Relaxed structures: NbB2 on In2AsP(110)

The contact is strained to fit the semiconductor's face, in one or more orientations, and the learned potential PET-MAD chose the terminations. DFT then relaxed each cell, with the semiconductor's middle held.

A periodic cell with two interfaces (As30B100In56Nb60P29), relaxed in r2SCAN:
275
Lattice="0 6.001 0 -16.9916 0 0 -2.9506 2.1715 45.4445" pbc="T T T"
P -14.868 1.5 1.062
P -10.62 1.5 1.062
P -6.372 1.5 1.062
P -2.124 1.5 1.062
In -16.992 6.048 1.062
In -12.744 6.048 1.062
In -8.496 6.048 1.062
In -4.248 6.048 1.062
In -14.868 2.953 3.186
In -10.62 2.953 3.186
In -6.372 2.953 3.186
In -2.124 2.953 3.186
As -16.992 4.501 3.186
As -12.744 4.501 3.186
As -8.496 4.501 3.186
As -4.248 4.501 3.186
P -14.868 1.5 5.309
P -10.62 1.5 5.309
P -6.372 1.5 5.309
P -2.124 1.5 5.309
In -16.992 6.048 5.309
In -12.744 6.048 5.309
In -8.496 6.048 5.309
In -4.248 6.048 5.309
In -14.868 2.985 7.399
In -10.612 2.994 7.394
In -6.342 2.968 7.435
In -2.128 2.953 7.447
As -17.002 4.508 7.438
As -12.741 4.514 7.42
As -8.471 4.51 7.432
As -4.232 4.537 7.472
P -14.85 1.526 9.475
P -10.619 1.534 9.471
In -8.491 6.081 9.547
P -2.088 1.531 9.591
P -6.364 1.552 9.572
In -16.953 6.041 9.583
In -12.736 6.043 9.557
In -4.233 6.085 9.635
As -4.234 4.356 11.696
In -14.814 2.668 11.823
In -10.647 2.71 11.798
As -12.744 4.61 11.803
As -8.626 4.739 11.816
In -6.523 2.839 11.871
In -1.952 2.834 11.882
As -16.82 4.686 11.866
In -14.662 6.021 13.356
In -10.817 6.009 13.351
In -7.06 6.316 13.499
In -1.429 6.306 13.511
As -4.246 5.865 13.631
As -9.337 3.022 14.607
P -16.142 3.043 14.843
P -5.991 3.032 14.766
P -2.482 3.034 14.758
P -12.729 3.051 14.852
Nb -4.234 1.561 15.993
Nb -4.235 4.552 16.035
Nb -17.822 1.535 16.104
Nb -14.437 1.513 16.091
Nb -11.03 1.508 16.089
Nb -7.638 1.534 16.101
Nb -17.851 4.557 16.09
Nb -14.445 4.56 16.069
Nb -11.017 4.555 16.068
Nb -7.61 4.556 16.088
B -16.131 3.048 16.907
B -12.73 3.045 16.896
B -9.327 3.046 16.909
B -5.921 3.05 16.894
B -2.55 3.05 16.894
B -16.141 6.046 16.875
B -12.728 6.038 16.867
B -9.32 6.043 16.875
B -5.923 6.049 16.86
B -2.554 6.05 16.864
B -16.125 1.54 17.794
B -12.728 1.537 17.78
B -9.334 1.542 17.786
B -5.921 1.543 17.769
B -2.554 1.544 17.771
B -12.726 4.547 17.777
B -9.324 4.546 17.779
B -16.136 4.551 17.789
B -5.921 4.552 17.775
B -2.554 4.552 17.777
Nb -17.84 3.049 18.7
Nb -14.425 3.047 18.702
Nb -11.024 3.045 18.696
Nb -7.63 3.048 18.701
Nb -4.238 3.044 18.696
Nb -17.839 6.048 18.701
Nb -14.425 6.046 18.697
Nb -11.028 6.045 18.698
Nb -7.626 6.046 18.701
Nb -4.239 6.046 18.681
B -16.129 1.546 19.589
B -12.726 1.546 19.583
B -9.326 1.544 19.591
B -5.932 1.547 19.582
B -2.545 1.547 19.583
B -16.131 4.547 19.587
B -12.726 4.546 19.585
B -9.327 4.548 19.587
B -5.931 4.548 19.582
B -2.543 4.548 19.581
B -16.131 3.046 20.487
B -12.726 3.045 20.484
B -9.326 3.046 20.486
B -5.933 3.046 20.485
B -2.54 3.046 20.484
B -16.13 6.048 20.488
B -12.727 6.048 20.484
B -9.326 6.047 20.487
B -5.931 6.047 20.483
B -2.542 6.048 20.483
Nb -17.83 1.542 21.385
Nb -14.422 1.542 21.381
Nb -11.034 1.542 21.38
Nb -7.631 1.542 21.387
Nb -4.236 1.544 21.377
Nb -17.837 4.549 21.377
Nb -14.421 4.549 21.38
Nb -11.032 4.549 21.38
Nb -7.627 4.549 21.381
Nb -4.236 4.551 21.383
B -16.127 3.048 22.267
B -12.724 3.046 22.271
B -9.33 3.047 22.27
B -5.936 3.046 22.27
B -2.538 3.046 22.268
B -16.128 6.047 22.268
B -12.723 6.046 22.27
B -9.33 6.045 22.27
B -5.937 6.048 22.27
B -2.536 6.049 22.268
B -16.127 1.547 23.171
B -12.725 1.545 23.177
B -9.331 1.546 23.174
B -5.936 1.546 23.174
B -2.534 1.548 23.171
B -16.131 4.548 23.17
B -12.725 4.547 23.172
B -9.33 4.545 23.176
B -5.935 4.547 23.171
B -2.533 4.548 23.171
Nb -11.015 3.047 24.067
Nb -7.642 3.048 24.067
Nb -17.828 3.054 24.066
Nb -14.431 3.053 24.062
Nb -4.232 3.052 24.06
Nb -17.828 6.044 24.063
Nb -14.429 6.044 24.06
Nb -11.016 6.045 24.067
Nb -7.645 6.046 24.068
Nb -4.231 6.046 24.06
B -16.127 1.549 24.954
B -12.726 1.547 24.956
B -9.33 1.546 24.965
B -5.934 1.547 24.955
B -2.536 1.549 24.954
B -16.128 4.55 24.955
B -12.729 4.548 24.953
B -9.327 4.546 24.977
B -5.931 4.548 24.953
B -2.537 4.549 24.955
B -9.33 3.044 25.883
B -16.128 3.055 25.858
B -12.732 3.051 25.855
B -5.929 3.052 25.856
B -2.532 3.056 25.857
B -16.129 6.045 25.857
B -12.73 6.045 25.857
B -9.329 6.048 25.883
B -5.93 6.045 25.856
B -2.533 6.045 25.858
Nb -14.425 1.549 26.736
Nb -11.03 1.546 26.743
Nb -7.628 1.545 26.742
Nb -4.235 1.549 26.736
Nb -17.828 1.554 26.729
Nb -11.041 4.55 26.77
Nb -7.617 4.549 26.773
Nb -17.827 4.556 26.782
Nb -14.434 4.554 26.769
Nb -4.227 4.553 26.768
B -9.33 3.044 27.707
B -16.129 3.062 27.668
B -12.746 3.053 27.663
B -5.914 3.054 27.663
B -2.533 3.062 27.668
B -16.132 6.042 27.668
B -12.744 6.043 27.667
B -9.329 6.046 27.708
B -5.916 6.043 27.669
B -2.531 6.043 27.669
B -12.747 1.546 28.498
B -5.913 1.547 28.498
B -16.133 1.551 28.486
B -2.529 1.552 28.487
B -9.329 1.544 28.611
B -12.755 4.548 28.562
B -9.329 4.541 28.58
B -5.903 4.549 28.564
B -16.12 4.551 28.586
B -2.541 4.552 28.587
Nb -17.826 2.993 29.422
Nb -14.433 3.008 29.399
Nb -11.095 3.032 29.385
Nb -7.565 3.032 29.386
Nb -4.227 3.009 29.401
Nb -17.827 6.11 29.436
Nb -14.446 6.096 29.411
Nb -11.079 6.05 29.389
Nb -7.577 6.051 29.392
Nb -4.214 6.096 29.413
P -9.33 1.57 30.73
As -12.637 1.518 31.136
As -6.022 1.524 31.138
As -16.103 1.555 31.072
As -2.557 1.556 31.074
In -9.331 4.54 31.445
In -13.04 4.599 31.482
In -5.626 4.601 31.484
In -17.822 4.717 31.843
In -11.563 2.102 33.7
In -7.086 2.107 33.702
In -15.668 2.235 33.67
In -2.98 2.241 33.671
P -9.326 3.449 33.773
P -13.539 3.715 33.857
P -5.109 3.72 33.858
P -17.818 3.646 34.057
In -9.325 4.995 35.83
As -11.415 6.595 35.844
As -7.234 6.596 35.844
As -15.661 6.722 35.848
As -2.985 6.725 35.847
In -13.575 5.133 35.962
In -5.072 5.137 35.963
In -17.82 5.249 36.023
In -15.689 2.233 38.01
In -11.429 2.184 37.978
In -7.218 2.185 37.978
In -2.958 2.234 38.011
P -17.819 3.681 38.042
P -13.554 3.65 38.036
P -9.323 3.652 38.011
P -5.093 3.651 38.035
In -17.818 5.124 40.135
In -13.57 5.124 40.135
In -9.323 5.124 40.135
In -5.075 5.124 40.135
As -15.694 6.673 40.135
As -11.446 6.673 40.135
As -7.199 6.673 40.135
As -2.951 6.673 40.135
In -15.694 2.219 42.259
In -11.446 2.219 42.259
In -7.199 2.219 42.259
In -2.951 2.219 42.259
P -17.818 3.672 42.259
P -13.57 3.672 42.259
P -9.323 3.672 42.259
P -5.075 3.672 42.259
In -17.818 5.124 44.383
In -13.57 5.124 44.383
In -9.323 5.124 44.383
In -5.075 5.124 44.383
As -15.694 6.673 44.383
As -11.446 6.673 44.383
As -7.199 6.673 44.383
As -2.951 6.673 44.383

A periodic cell with two interfaces (As13B48In24Nb26P14), relaxed in r2SCAN:
125
Lattice="0 6.001 0 -8.4958 0 0 -2.6853 -1.4019 40.8102" pbc="T T T"
In -8.496 0.047 1.062
In -4.248 0.047 1.062
P -6.372 1.5 1.062
P -2.124 1.5 1.062
In -6.372 2.953 3.185
In -2.124 2.953 3.185
As -8.496 4.501 3.185
As -4.248 4.501 3.185
In -8.496 0.047 5.309
In -4.248 0.047 5.309
P -6.372 1.5 5.309
P -2.124 1.5 5.309
In -6.353 2.969 7.401
In -2.133 2.983 7.402
As -8.49 4.513 7.446
As -4.244 4.536 7.464
P -6.339 1.476 9.49
P -2.133 1.521 9.523
In -8.502 0.088 9.566
In -4.213 -0.006 9.679
In -6.28 3.209 11.338
In -2.25 3.173 11.456
As -8.498 4.573 11.732
As -4.26 4.727 11.999
P -2.245 0.652 13.621
Nb -8.297 0.394 13.654
P -6.418 2.003 13.698
B -3.404 0.587 15.195
B -7.684 2.115 15.213
B -7.628 5.064 15.249
B -3.334 3.575 15.329
Nb -5.748 0.565 15.689
Nb -1.517 2.088 15.693
Nb -5.745 3.554 15.693
Nb -1.542 5.091 15.697
B -3.953 5.067 15.815
B -3.92 2.081 15.888
B -8.202 3.588 15.916
B -8.167 0.582 15.991
B -5.026 2.067 17.347
B -9.284 0.577 17.367
B -9.275 3.581 17.385
B -5.011 5.077 17.366
Nb -3.199 0.57 17.749
Nb -7.45 2.086 17.724
Nb -7.42 5.079 17.719
Nb -3.202 3.584 17.767
B -5.592 0.577 18.079
B -1.351 2.079 18.085
B -5.595 3.572 18.066
B -1.351 5.079 18.08
B -6.702 0.579 19.468
B -2.458 2.073 19.476
B -6.698 3.577 19.478
B -2.456 5.081 19.479
Nb -9.104 0.577 19.837
Nb -4.863 2.073 19.842
Nb -9.095 3.578 19.854
Nb -4.862 5.077 19.867
B -3.009 0.575 20.193
B -7.252 2.079 20.197
B -3.007 3.576 20.204
B -7.255 5.076 20.196
B -4.111 0.574 21.589
B -8.358 2.078 21.598
B -4.111 3.575 21.595
B -8.36 5.077 21.593
Nb -6.521 0.584 21.94
Nb -2.255 5.074 21.942
Nb -2.261 2.08 21.954
Nb -6.512 3.579 21.955
B -8.916 0.578 22.313
B -4.663 2.075 22.309
B -8.908 3.578 22.321
B -4.667 5.075 22.309
B -10.025 0.579 23.719
B -5.772 2.07 23.712
B -10.02 3.574 23.721
B -5.776 5.079 23.708
Nb -3.921 0.569 24.035
Nb -3.936 3.577 24.038
Nb -8.172 2.065 24.079
Nb -8.188 5.073 24.067
B -6.34 0.576 24.412
B -2.091 2.079 24.447
B -6.335 3.572 24.431
B -2.098 5.069 24.416
B -7.463 3.579 25.825
B -7.428 0.567 25.864
B -3.195 2.075 25.901
B -3.181 5.081 25.874
Nb -9.878 0.579 26.1
Nb -5.606 2.075 26.109
Nb -9.874 3.588 26.115
Nb -5.604 5.067 26.096
B -3.745 0.569 26.482
B -3.71 3.573 26.546
B -8.007 5.087 26.531
B -7.931 2.067 26.583
P -9.059 1.933 28.189
P -4.879 3.579 28.154
Nb -7.352 3.763 28.245
In -4.789 0.409 28.709
In -2.288 4.632 29.048
As -8.344 -0.142 29.482
As -6.9 3.254 31.008
As -2.574 3.032 31.219
In -4.816 1.605 31.269
In -8.871 1.602 31.535
In -6.876 4.614 33.306
In -2.676 4.606 33.33
P -4.779 0.104 33.365
P -9.02 0.015 33.488
In -9.057 1.551 35.501
In -4.809 1.551 35.501
As -6.933 3.099 35.501
As -2.685 3.099 35.501
P -9.057 0.099 37.625
P -4.809 0.099 37.625
In -6.933 4.646 37.625
In -2.685 4.646 37.625
In -9.057 1.551 39.748
In -4.809 1.551 39.748
As -6.933 3.099 39.748
As -2.685 3.099 39.748
